Relaxed structures from a DFT study of N on O's site in amorphous In-Ga-Zn oxide (In:Ga:Zn = 2:2:1)

They can include metastable forms and reference structures, such as a clean host or a free molecule. Learned potentials proposed many of the starting structures, and made any amorphous part.

A periodic cell (Ga28In28NO97Zn14, charge +1), relaxed in r2SCAN:
168
Lattice="12.8972 0 0 0 12.8972 0 0 0 12.8972" pbc="T T T"
O 9.512 2.322 0.136
O 10.241 4.935 0.179
Ga 8.103 3.568 0.348
O 9.154 7.857 0.3
Zn 0.966 12.43 0.317
O 7.064 10.204 0.543
O 2.05 1.015 0.693
Ga 11.317 3.486 0.726
Ga 10.588 6.71 0.726
In 5.452 1.423 0.753
O 11.686 10.624 0.898
O 4.863 12.222 0.864
O 0.035 4.631 1.135
O 12.165 7.606 1.091
Ga 10.027 11.401 1.124
Ga 4.346 4.567 1.379
Ga 8.161 8.936 1.351
O 1.866 8.637 1.494
O 7.159 0.695 1.63
O 5.995 5.469 1.693
In 3.278 11.16 1.686
Zn 6.717 11.773 1.7
O 4.224 2.799 1.765
O 2.867 5.571 1.837
Zn 0.095 9.496 1.776
O 1.238 11.25 2.021
O 4.45 9.425 2.126
O 10.038 0.003 2.214
O 8.203 3.681 2.195
O 9.283 10.109 2.241
In 8.817 1.688 2.324
Zn 2.593 1.801 2.347
O 10.954 3.039 2.518
Ga 1.291 4.784 2.463
O 10.458 6.264 2.646
O 6.981 8.215 2.587
In 3.093 7.593 2.736
Ga 12.089 7.078 2.886
O 1.413 3.104 3.12
O 12.76 0.534 3.199
Zn 9.655 4.598 3.179
Ga 6.391 6.498 3.157
Ga 5.857 9.548 3.355
O 0.658 6.165 3.53
O 12.182 8.889 3.475
O 6.594 11.212 3.549
O 2.998 12.845 3.457
Ga 1.212 12.297 3.579
Ga 11.09 12.885 3.717
O 4.664 6.714 3.764
Zn 10.352 9.706 3.811
In 12.502 2.561 4.069
O 7.603 1.356 4.29
O 7.62 6.337 4.455
O 2.389 8.379 4.514
O 10.644 11.425 4.674
O 10.799 1.418 4.849
O 5.86 4 4.875
O 9.894 8.32 5.036
Zn 7.582 12.22 4.953
Ga 6.108 2.159 5.106
O 5.938 8.891 5.074
In 0.505 9.25 5.116
O 1.003 11.274 5.061
O 9.196 4.101 5.155
O 2.495 4.64 5.241
O 12.083 4.28 5.428
In 7.913 8.254 5.4
O 4.338 1.783 5.478
In 3.88 12.652 5.47
In 4.03 5.91 5.578
O 4.147 10.595 5.625
O 0.874 1.975 5.685
In 0.739 5.626 5.655
In 9.049 2.004 5.801
Zn 2.592 2.785 5.894
O 12.816 7.471 5.996
Ga 3.337 9.021 5.962
In 7.521 5.083 6.111
O 5.981 12.361 6.249
N 5.475 4.576 6.272
O 7.913 10.274 6.255
Ga 5.962 10.443 6.262
Ga 10.58 4.452 6.413
O 8.759 0.047 6.528
In 10.999 7.971 6.748
In 10.592 11.89 6.718
O 7.008 2.302 6.784
O 3.992 7.546 6.841
O 11.938 10.071 6.816
O 1.782 9.367 6.983
O 2.619 12.717 7.137
Zn 12.672 1.919 7.2
O 7.404 7.121 7.168
In 0.947 11.493 7.168
O 10.309 6.034 7.272
O 10.211 2.905 7.419
O 12.27 0.042 7.626
O 1.49 6.008 7.64
Zn 5.637 7.729 7.821
In 7.138 0.426 7.934
In 5.147 3.18 7.871
O 2.996 2.931 7.996
Ga 1.397 7.831 8.035
O 5.88 9.672 7.966
O 8.11 4.755 8.122
O 9.627 8.396 8.299
Ga 8.811 6.576 8.35
In 8.257 10.078 8.384
O 10.014 11.231 8.602
O 5.278 1.208 8.769
O 0.018 2.869 8.829
Ga 9.005 3.309 8.815
O 12.591 8.013 8.826
In 3.209 0.774 8.864
In 1.623 4.345 8.962
In 11.572 9.896 8.959
O 0.509 11.073 9.239
O 7.136 11.687 9.244
Zn 5.299 10.833 9.367
O 8.09 1.864 9.458
O 2.473 8.479 9.467
O 5.442 7.452 9.733
O 3.247 5.664 9.836
O 3.639 11.71 9.844
In 12.661 0.217 9.86
O 5.417 3.694 9.898
O 1.693 0.882 10.227
O 10.983 1.395 10.233
O 10.047 4.072 10.177
O 8.415 6.665 10.178
Ga 11.757 3.22 10.286
O -0.001 4.985 10.276
Ga 3.674 7.385 10.344
O 7.968 9.336 10.505
In 2.087 10.372 10.473
In 6.25 1.906 10.679
In 12.633 7.102 10.68
Ga 6.972 7.769 10.656
Ga 4.08 4.419 10.888
O 11.03 9.582 10.907
O 2.512 3.513 11.315
Ga 9.498 5.438 11.32
Zn 9.581 8.443 11.33
O 5.45 10.653 11.392
In 9.375 0.91 11.454
O 10.764 6.831 11.465
In 7.529 11.213 11.506
O 7.341 0.379 11.607
O 4.447 1.021 11.669
O 0.701 9.246 11.706
O 12.702 12.13 11.741
Ga 4.256 12.053 11.81
Zn 2.454 1.635 11.85
O 1.345 6.594 11.909
O 3.624 8.302 11.989
Ga 12.123 10.429 12.041
O 12.294 3.002 12.081
In 0.909 4.553 12.178
O 7.851 5.078 12.197
O 9.473 11.795 12.316
O 6.422 7.635 12.404
O 2.688 11.223 12.415
O 4.649 5.141 12.472
O 6.5 2.881 12.596
Ga 1.894 8.135 12.669
Ga 6.328 5.872 12.799
Zn 5.258 9.214 12.815

A periodic cell (Ga28In28NO97Zn14, charge +1), relaxed in HSE06:
168
Lattice="12.8972 0 0 0 12.8972 0 0 0 12.8972" pbc="T T T"
O 9.524 2.307 0.135
O 10.264 4.943 0.171
Ga 8.122 3.547 0.336
O 9.152 7.867 0.304
Zn 0.974 12.412 0.324
O 7.069 10.21 0.536
O 2.055 1.005 0.682
In 5.451 1.44 0.739
Ga 11.355 3.512 0.728
Ga 10.568 6.711 0.744
O 11.704 10.639 0.889
O 4.858 12.243 0.868
O 0.08 4.63 1.108
O 12.137 7.605 1.105
Ga 10.046 11.402 1.133
Ga 4.349 4.58 1.38
Ga 8.162 8.95 1.353
O 1.846 8.591 1.492
O 7.147 0.698 1.605
O 4.228 2.808 1.743
O 6 5.476 1.701
In 3.289 11.198 1.705
Zn 6.695 11.777 1.698
Zn 0.091 9.482 1.777
O 2.882 5.582 1.86
O 1.252 11.241 2.025
O 10.038 0.006 2.225
O 8.231 3.649 2.18
O 4.426 9.455 2.158
O 9.298 10.11 2.235
In 8.794 1.662 2.313
Zn 2.579 1.824 2.318
O 11.007 3.068 2.512
Ga 1.298 4.798 2.461
O 6.965 8.228 2.572
O 10.447 6.261 2.653
In 3.098 7.618 2.742
Ga 12.075 7.08 2.896
O 1.417 3.12 3.124
O 12.768 0.527 3.236
Zn 9.683 4.566 3.173
Ga 6.381 6.521 3.156
Ga 5.854 9.559 3.357
O 0.627 6.146 3.536
O 12.177 8.89 3.484
O 6.603 11.211 3.543
O 2.996 12.806 3.47
Ga 1.209 12.272 3.589
Ga 11.087 0.01 3.731
O 4.656 6.727 3.766
Zn 10.352 9.726 3.827
In 12.514 2.571 4.074
O 7.596 1.351 4.289
O 7.579 6.356 4.476
O 2.377 8.382 4.514
O 10.643 11.451 4.691
O 10.779 1.458 4.822
O 5.839 3.974 4.889
O 9.858 8.347 5.045
Zn 7.573 12.223 4.962
Ga 6.097 2.14 5.109
O 5.94 8.909 5.071
In 0.499 9.231 5.125
O 0.988 11.25 5.069
O 9.176 4.108 5.16
O 2.485 4.667 5.28
O 12.08 4.281 5.447
In 7.892 8.256 5.427
O 4.329 1.756 5.457
In 3.874 12.636 5.476
In 4.048 5.898 5.57
O 0.87 1.993 5.687
In 0.722 5.635 5.661
O 4.136 10.587 5.656
In 9.037 2.009 5.797
Zn 2.595 2.793 5.889
O 12.768 7.461 5.97
Ga 3.327 9.01 5.962
In 7.507 5.09 6.113
O 5.976 12.353 6.249
N 5.477 4.547 6.25
O 7.898 10.269 6.28
Ga 5.954 10.441 6.279
Ga 10.565 4.458 6.408
O 8.767 0.057 6.533
In 10.972 7.977 6.733
In 10.59 11.888 6.731
O 6.996 2.285 6.775
O 3.996 7.531 6.818
O 11.932 10.06 6.825
O 1.772 9.346 6.984
O 2.611 12.705 7.137
Zn 12.673 1.911 7.201
O 7.391 7.119 7.174
In 0.943 11.483 7.164
O 10.295 6.041 7.262
O 10.191 2.914 7.408
O 12.273 0.03 7.627
O 1.464 6.024 7.65
Zn 5.621 7.734 7.831
In 7.141 0.428 7.93
In 5.148 3.178 7.872
O 3.002 2.941 7.997
O 5.863 9.67 7.974
O 8.109 4.76 8.109
Ga 1.408 7.838 8.066
Ga 8.804 6.577 8.345
O 9.617 8.393 8.29
In 8.264 10.081 8.388
O 10.023 11.211 8.595
O 5.271 1.206 8.759
O 0.018 2.876 8.825
Ga 8.998 3.317 8.805
O 12.605 8.022 8.85
In 3.214 0.762 8.851
In 1.621 4.349 8.936
In 11.585 9.893 8.959
O 0.516 11.072 9.232
O 7.143 11.684 9.225
O 8.066 1.88 9.42
Zn 5.306 10.842 9.373
O 2.495 8.493 9.477
O 5.442 7.449 9.743
In 12.677 0.212 9.859
O 5.405 3.676 9.892
O 3.236 5.661 9.858
O 3.638 11.709 9.853
O 1.702 0.89 10.204
O 10.999 1.376 10.247
O 10.048 4.066 10.17
O 8.407 6.651 10.171
Ga 11.758 3.209 10.281
O 0.015 4.974 10.26
Ga 3.678 7.382 10.352
O 7.968 9.335 10.507
In 2.088 10.384 10.477
In 6.268 1.898 10.665
In 12.612 7.06 10.658
Ga 6.98 7.761 10.651
Ga 4.086 4.413 10.891
O 11.035 9.603 10.901
Ga 9.503 5.435 11.316
Zn 9.592 8.455 11.334
O 2.531 3.514 11.352
O 10.754 6.835 11.446
O 5.463 10.671 11.396
In 9.41 0.893 11.48
In 7.539 11.214 11.505
O 7.387 0.373 11.556
O 4.471 1.016 11.667
O 0.722 9.28 11.715
O 12.718 12.132 11.73
Zn 2.466 1.629 11.838
Ga 4.261 12.056 11.816
O 1.308 6.608 11.898
O 3.624 8.278 12.001
Ga 12.134 10.436 12.034
O 12.298 3.021 12.071
In 0.924 4.557 12.154
O 7.87 5.075 12.217
O 9.474 11.794 12.334
O 6.425 7.622 12.393
O 2.706 11.221 12.422
O 4.676 5.125 12.474
O 6.528 2.86 12.573
Ga 1.885 8.136 12.659
Ga 6.344 5.866 12.809
Zn 5.265 9.208 12.786

A periodic cell (Ga28In28NO97Zn14, net moment 1 μB), relaxed in r2SCAN:
168
Lattice="12.8972 0 0 0 12.8972 0 0 0 12.8972" pbc="T T T"
O 9.479 2.339 0.113
O 10.231 4.984 0.239
Ga 8.053 3.55 0.353
O 9.253 7.9 0.432
Zn 0.896 12.438 0.397
O 7.127 10.189 0.545
O 1.936 1.053 0.739
Ga 11.273 3.49 0.725
In 5.388 1.334 0.77
O 11.795 10.717 0.835
Ga 10.672 6.711 0.882
O 4.756 12.094 0.894
O 12.863 4.639 1.11
Ga 10.116 11.49 1.059
Ga 4.26 4.487 1.171
O 12.232 7.61 1.284
O 1.975 8.713 1.453
Ga 8.245 9.001 1.479
In 3.203 10.725 1.486
O 7.121 0.629 1.606
O 2.806 5.516 1.637
O 4.158 2.756 1.69
O 5.876 5.367 1.658
Zn 0.09 9.473 1.74
Zn 6.633 11.706 1.722
O 4.567 9.203 2
O 10.105 0.093 2.149
O 1.326 11.284 2.082
O 8.18 3.684 2.201
O 9.37 10.271 2.203
In 8.752 1.668 2.329
Zn 2.556 1.8 2.403
Ga 1.251 4.785 2.383
O 10.92 3.028 2.51
O 10.575 6.227 2.778
In 2.989 7.397 2.778
O 7.259 8.438 2.907
O 1.381 3.156 3.133
O 12.775 0.532 3.204
Zn 9.666 4.583 3.208
Ga 12.118 7.176 3.182
Ga 5.827 9.512 3.34
Ga 6.132 5.558 3.449
O 0.906 6.268 3.443
O 12.175 9.091 3.462
O 6.385 11.256 3.589
Ga 1.285 12.353 3.622
Ga 11.094 0.019 3.7
O 2.941 0.249 3.706
Zn 10.317 9.794 3.81
O 4.517 6.443 3.855
In 12.477 2.575 4.052
O 7.591 1.322 4.277
O 7.497 6.212 4.436
O 2.441 8.587 4.39
O 5.996 4.027 4.51
O 10.532 11.511 4.677
O 10.789 1.433 4.851
O 9.737 8.359 4.9
Ga 6.119 2.286 5.022
Zn 7.54 12.178 4.963
In 7.721 8.188 5.12
O 5.628 8.908 5.095
In 0.509 9.287 5.118
O 0.95 11.332 5.088
O 9.162 4.088 5.161
O 12.01 4.347 5.296
O 2.443 4.543 5.407
O 12.492 7.353 5.378
In 0.709 5.616 5.586
In 3.933 12.773 5.562
O 4.411 1.941 5.706
O 0.716 2.037 5.762
In 9.032 2.007 5.784
In 3.958 5.82 5.767
Ga 3.414 9.028 5.887
Zn 2.476 2.681 6.035
O 4.036 10.722 5.971
In 7.385 4.972 6.135
O 7.807 10.249 6.118
Ga 5.896 10.451 6.296
O 5.988 12.395 6.293
Ga 10.55 4.492 6.367
In 10.889 7.988 6.538
O 8.745 0.079 6.566
O 7.014 2.437 6.72
O 11.883 9.978 6.728
In 10.579 11.898 6.712
N 5.417 4.946 6.942
O 3.887 7.573 6.915
O 1.737 9.308 6.905
O 7.457 7.156 7.095
O 2.561 -0.001 7.154
Zn 12.388 1.972 7.199
In 0.986 11.556 7.151
O 10.415 6.064 7.263
O 10.304 2.901 7.396
O 12.234 0.034 7.626
O 1.406 6.081 7.557
Zn 5.657 7.638 7.766
In 7.146 0.445 7.943
In 5.084 3.12 7.884
O 5.949 9.604 7.99
O 2.938 2.918 8.092
O 8.252 4.759 8.06
Ga 1.551 7.865 8.081
O 9.677 8.403 8.242
Ga 8.856 6.588 8.284
In 8.224 10.02 8.288
O 9.99 11.171 8.549
O 5.292 1.18 8.787
O 0 2.854 8.842
Ga 9.068 3.313 8.812
O 12.706 8.021 8.809
In 3.213 0.771 8.941
In 1.555 4.383 8.88
In 11.535 9.803 8.875
O 0.497 11.051 9.17
O 7.157 11.657 9.217
O 8.097 1.888 9.436
Zn 5.328 10.792 9.366
O 2.6 8.521 9.473
O 5.501 7.375 9.712
In 12.668 0.223 9.829
O 3.181 5.67 9.812
O 3.665 11.684 9.824
O 5.381 3.631 9.931
O 8.469 6.628 10.136
O 10.978 1.392 10.208
O 10.058 4.071 10.214
O 1.69 0.875 10.277
Ga 11.758 3.217 10.293
O 0.01 4.993 10.258
Ga 3.753 7.362 10.347
In 2.067 10.387 10.421
O 8.026 9.303 10.503
Ga 7.038 7.726 10.623
In 6.24 1.892 10.708
In 12.625 7.117 10.657
Ga 4.039 4.409 10.838
O 11.06 9.563 10.868
In 9.367 0.928 11.425
Ga 9.52 5.462 11.36
O 5.477 10.607 11.396
O 2.554 3.508 11.479
O 10.791 6.85 11.511
Zn 9.614 8.469 11.451
In 7.566 11.18 11.483
O 7.349 0.353 11.572
O 4.432 0.954 11.691
O 0.725 9.213 11.673
O 12.777 12.122 11.687
Ga 4.265 11.985 11.825
Zn 2.429 1.613 11.914
O 1.299 6.59 11.931
O 3.682 8.23 12.002
Ga 12.167 10.434 11.969
O 12.265 3.007 12.083
In 0.895 4.549 12.175
O 7.844 5.054 12.193
O 2.66 11.158 12.345
O 9.527 11.819 12.252
O 4.67 5.198 12.365
O 6.515 7.61 12.389
O 6.451 2.835 12.641
Ga 1.936 8.11 12.638
Ga 6.34 5.872 12.825
Zn 5.359 9.145 12.84

A periodic cell (Ga28In28NO97Zn14, net moment 1 μB), relaxed in HSE06:
168
Lattice="12.8972 0 0 0 12.8972 0 0 0 12.8972" pbc="T T T"
O 9.463 2.308 0.122
O 10.252 4.985 0.153
Ga 8.052 3.523 0.319
O 9.185 7.918 0.341
O 7.127 10.201 0.543
Zn 0.595 12.519 0.637
In 5.341 1.361 0.738
Ga 11.319 3.556 0.741
Ga 10.587 6.742 0.743
O 1.892 0.966 0.774
O 11.893 10.861 0.884
O 4.724 12.101 0.889
O 0.013 4.699 1.107
O 12.151 7.684 1.124
Ga 10.133 11.493 1.086
Ga 4.237 4.517 1.221
In 3.182 10.755 1.445
O 1.978 8.689 1.456
Ga 8.256 9.016 1.453
O 7.046 0.647 1.591
O 4.125 2.768 1.675
O 5.882 5.365 1.666
Zn 6.574 11.721 1.701
O 2.828 5.583 1.762
Zn 0.112 9.503 1.785
O 4.558 9.223 2.041
O 10.049 0.086 2.19
O 8.195 3.66 2.164
O 9.483 10.187 2.174
O 1.345 11.236 2.165
In 8.678 1.642 2.307
Zn 2.53 1.798 2.4
Ga 1.254 4.83 2.436
O 10.978 3.096 2.51
O 10.491 6.258 2.642
In 3.183 7.52 2.749
Ga 12.083 7.121 2.912
O 7.307 8.435 2.888
O 1.363 3.17 3.116
O 12.771 0.503 3.159
Zn 9.66 4.582 3.184
Ga 5.886 9.509 3.341
Ga 6.179 5.549 3.449
O 0.686 6.223 3.517
O 12.202 8.93 3.49
O 6.451 11.243 3.567
Ga 11.091 0.03 3.709
O 2.915 0.269 3.747
Ga 1.284 12.35 3.671
Zn 10.359 9.765 3.847
O 4.592 6.462 3.862
In 12.478 2.6 4.057
O 7.599 1.325 4.266
O 7.547 6.194 4.429
O 2.466 8.51 4.421
O 6.028 4.01 4.483
O 10.598 11.497 4.685
O 10.804 1.451 4.833
Ga 6.122 2.282 5.024
O 9.809 8.336 4.967
Zn 7.557 12.187 4.96
O 9.168 4.082 5.15
In 7.786 8.163 5.117
O 5.742 8.887 5.08
In 0.564 9.262 5.104
O 0.919 11.303 5.102
O 12.009 4.358 5.348
O 2.427 4.606 5.363
In 0.68 5.641 5.638
In 3.93 12.765 5.578
O 4.411 1.928 5.683
O 0.73 2.045 5.74
In 3.965 5.838 5.742
In 9.042 2.012 5.765
O 4.093 10.698 5.813
O 12.783 7.5 5.934
Ga 3.396 9.042 5.927
Zn 2.488 2.735 5.984
In 7.378 4.961 6.122
O 7.852 10.258 6.116
Ga 5.935 10.439 6.247
O 5.995 12.386 6.278
Ga 10.527 4.497 6.381
O 8.768 0.089 6.545
In 10.941 8.02 6.63
O 7.018 2.418 6.705
In 10.587 11.899 6.729
O 11.903 10.063 6.811
N 5.399 4.893 6.897
O 3.933 7.572 6.871
O 1.782 9.364 6.951
O 7.451 7.143 7.071
Zn 12.433 1.964 7.207
In 0.938 11.514 7.175
O 2.563 12.802 7.163
O 10.391 6.078 7.254
O 10.283 2.899 7.384
O 1.442 6.036 7.618
O 12.24 0.04 7.655
Zn 5.671 7.676 7.748
In 7.152 0.452 7.914
In 5.062 3.111 7.9
O 8.249 4.754 8.029
Ga 1.413 7.857 8.025
O 5.95 9.634 7.954
O 2.926 2.903 8.067
Ga 8.837 6.593 8.258
O 9.653 8.417 8.262
In 8.223 10.042 8.269
O 9.97 11.189 8.56
O 5.276 1.165 8.764
O 12.885 2.874 8.849
Ga 9.051 3.303 8.787
In 3.204 0.743 8.915
In 1.559 4.364 8.886
O 12.638 8.043 8.868
In 11.521 9.857 8.938
O 0.496 11.063 9.228
O 7.163 11.674 9.188
Zn 5.348 10.822 9.339
O 8.063 1.894 9.392
O 2.514 8.443 9.455
O 5.463 7.393 9.686
O 3.66 11.665 9.808
In 12.681 0.228 9.858
O 5.344 3.583 9.947
O 3.166 5.593 9.879
O 8.417 6.608 10.101
O 1.695 0.908 10.247
O 10.988 1.391 10.238
O 10.049 4.06 10.184
Ga 11.752 3.217 10.31
O 0.022 4.977 10.283
Ga 3.708 7.318 10.308
In 2.095 10.324 10.392
O 7.988 9.302 10.479
Ga 7.005 7.717 10.599
In 6.25 1.855 10.684
In 12.623 7.081 10.671
Ga 4.03 4.345 10.904
O 11.042 9.664 10.926
Ga 9.486 5.455 11.3
O 10.744 6.87 11.438
Zn 9.602 8.506 11.377
O 5.509 10.621 11.375
O 7.394 0.341 11.527
In 9.4 0.909 11.454
In 7.58 11.178 11.476
O 2.576 3.46 11.618
O 4.432 0.925 11.685
O 0.72 9.235 11.687
O 12.751 12.199 11.739
Ga 4.263 11.962 11.799
Zn 2.376 1.535 11.944
O 1.278 6.597 11.949
O 3.666 8.201 11.966
Ga 12.217 10.484 11.991
O 12.273 3.022 12.103
In 0.919 4.547 12.177
O 7.841 5.05 12.198
O 2.733 11.04 12.3
O 9.518 11.82 12.299
O 4.659 5.18 12.405
O 6.478 7.587 12.357
O 6.455 2.809 12.601
Ga 1.932 8.123 12.628
Ga 6.333 5.857 12.828
Zn 5.35 9.142 12.767

A periodic cell (Ga28In28NO97Zn14, charge -1), relaxed in r2SCAN:
168
Lattice="12.8972 0 0 0 12.8972 0 0 0 12.8972" pbc="T T T"
O 9.493 2.346 0.113
O 10.265 5.009 0.227
Ga 8.064 3.546 0.362
O 9.283 7.908 0.441
Zn 0.94 12.458 0.351
O 7.141 10.188 0.538
O 1.961 1.078 0.722
Ga 11.274 3.493 0.734
In 5.394 1.323 0.766
O 11.771 10.693 0.815
Ga 10.683 6.712 0.922
O 4.762 12.091 0.876
O 12.868 4.638 1.127
Ga 10.108 11.481 1.061
Ga 4.273 4.486 1.198
O 12.244 7.598 1.321
O 1.964 8.717 1.447
Ga 8.243 8.996 1.483
In 3.197 10.723 1.47
O 7.132 0.608 1.589
O 2.798 5.495 1.633
O 4.171 2.748 1.691
O 5.889 5.37 1.661
Zn 0.075 9.474 1.736
Zn 6.626 11.689 1.725
O 4.577 9.221 1.98
O 1.309 11.298 2.038
O 10.103 0.094 2.142
O 8.198 3.675 2.206
O 9.361 10.272 2.214
In 8.735 1.655 2.354
Zn 2.572 1.79 2.407
Ga 1.256 4.766 2.402
O 10.926 3.039 2.515
O 10.579 6.226 2.806
In 2.938 7.383 2.792
O 7.254 8.449 2.921
O 1.379 3.131 3.137
O 12.757 0.542 3.219
Zn 9.671 4.576 3.236
Ga 12.123 7.18 3.229
Ga 5.807 9.506 3.355
Ga 6.114 5.58 3.451
O 0.931 6.265 3.452
O 12.163 9.113 3.466
O 6.349 11.258 3.593
Ga 1.268 12.347 3.59
Ga 11.075 0.026 3.706
O 2.941 0.203 3.665
Zn 10.302 9.801 3.829
O 4.484 6.448 3.852
In 12.465 2.583 4.065
O 7.558 1.314 4.281
O 2.437 8.694 4.322
O 5.943 4.027 4.447
O 7.471 6.214 4.454
O 10.483 11.529 4.684
O 10.743 1.455 4.829
O 9.732 8.362 4.916
Ga 6.074 2.308 4.995
Zn 7.499 12.157 4.993
O 5.57 8.884 5.102
In 0.507 9.314 5.115
O 0.91 11.367 5.074
O 9.132 4.1 5.17
In 7.71 8.177 5.152
O 11.975 4.379 5.258
O 12.502 7.35 5.343
O 2.438 4.524 5.399
In 3.941 12.741 5.535
O 4.369 1.905 5.602
In 0.709 5.595 5.613
In 8.988 2.023 5.784
O 0.686 2.095 5.797
In 4.025 5.714 5.772
Ga 3.423 9.006 5.847
Zn 2.489 2.658 6.031
O 4.021 10.709 6.021
O 7.773 10.24 6.112
In 7.293 4.956 6.153
O 5.97 12.361 6.333
Ga 10.525 4.504 6.36
Ga 5.866 10.39 6.366
In 10.91 7.984 6.537
O 8.717 0.104 6.587
O 6.97 2.509 6.688
O 11.866 9.986 6.707
In 10.549 11.9 6.723
O 3.668 7.528 6.912
O 1.722 9.354 6.883
O 2.559 0.034 7.126
O 7.549 7.204 7.111
In 0.993 11.57 7.14
Zn 12.33 1.984 7.209
N 5.453 5.247 7.168
O 10.493 6.059 7.292
O 10.335 2.891 7.385
O 12.217 0.036 7.612
O 1.325 6.031 7.599
Zn 5.609 7.205 7.814
In 5.131 3.34 7.943
In 7.109 0.438 7.957
O 8.325 4.745 8.021
Ga 1.701 7.839 8.009
O 5.944 9.461 8.004
O 2.986 2.949 8.089
Ga 8.9 6.577 8.276
O 9.741 8.391 8.275
In 8.204 9.946 8.282
O 9.959 11.136 8.534
O 5.314 1.295 8.767
Ga 9.099 3.302 8.811
O 12.804 8.064 8.77
In 3.27 0.796 8.9
O 0.024 2.764 8.899
In 1.562 4.344 8.892
In 11.556 9.803 8.858
O 0.501 11.092 9.166
O 7.126 11.612 9.197
Zn 5.315 10.674 9.348
O 8.098 1.894 9.418
O 2.646 8.549 9.464
In 12.705 0.272 9.809
O 3.151 5.697 9.847
O 5.5 7.358 9.779
O 3.707 11.684 9.795
O 5.405 3.683 10.012
O 8.457 6.595 10.123
O 10.972 1.385 10.216
O 10.066 4.061 10.227
O 1.757 0.842 10.262
Ga 11.76 3.201 10.319
O 0.004 4.954 10.253
Ga 3.753 7.383 10.378
In 2.08 10.406 10.388
In 12.628 7.079 10.55
O 8.05 9.286 10.514
Ga 7.056 7.716 10.636
In 6.254 1.913 10.708
Ga 4.024 4.445 10.865
O 11.068 9.607 10.852
In 9.376 0.918 11.441
Ga 9.53 5.476 11.354
O 10.802 6.865 11.445
O 5.476 10.577 11.393
O 7.355 0.349 11.539
O 2.534 3.52 11.457
Zn 9.655 8.487 11.457
In 7.561 11.172 11.459
O 4.457 0.955 11.679
O 0.744 9.268 11.664
O 12.757 12.176 11.687
Ga 4.283 11.982 11.794
Zn 2.463 1.621 11.892
O 1.244 6.613 11.917
Ga 12.181 10.471 11.95
O 3.665 8.226 12.036
O 12.276 3.002 12.104
In 0.889 4.567 12.189
O 7.861 5.059 12.215
O 2.665 11.19 12.322
O 9.512 11.816 12.258
O 4.664 5.21 12.395
O 6.54 7.613 12.413
Ga 1.901 8.126 12.627
O 6.468 2.827 12.654
Ga 6.345 5.872 12.827
Zn 5.361 9.136 12.859
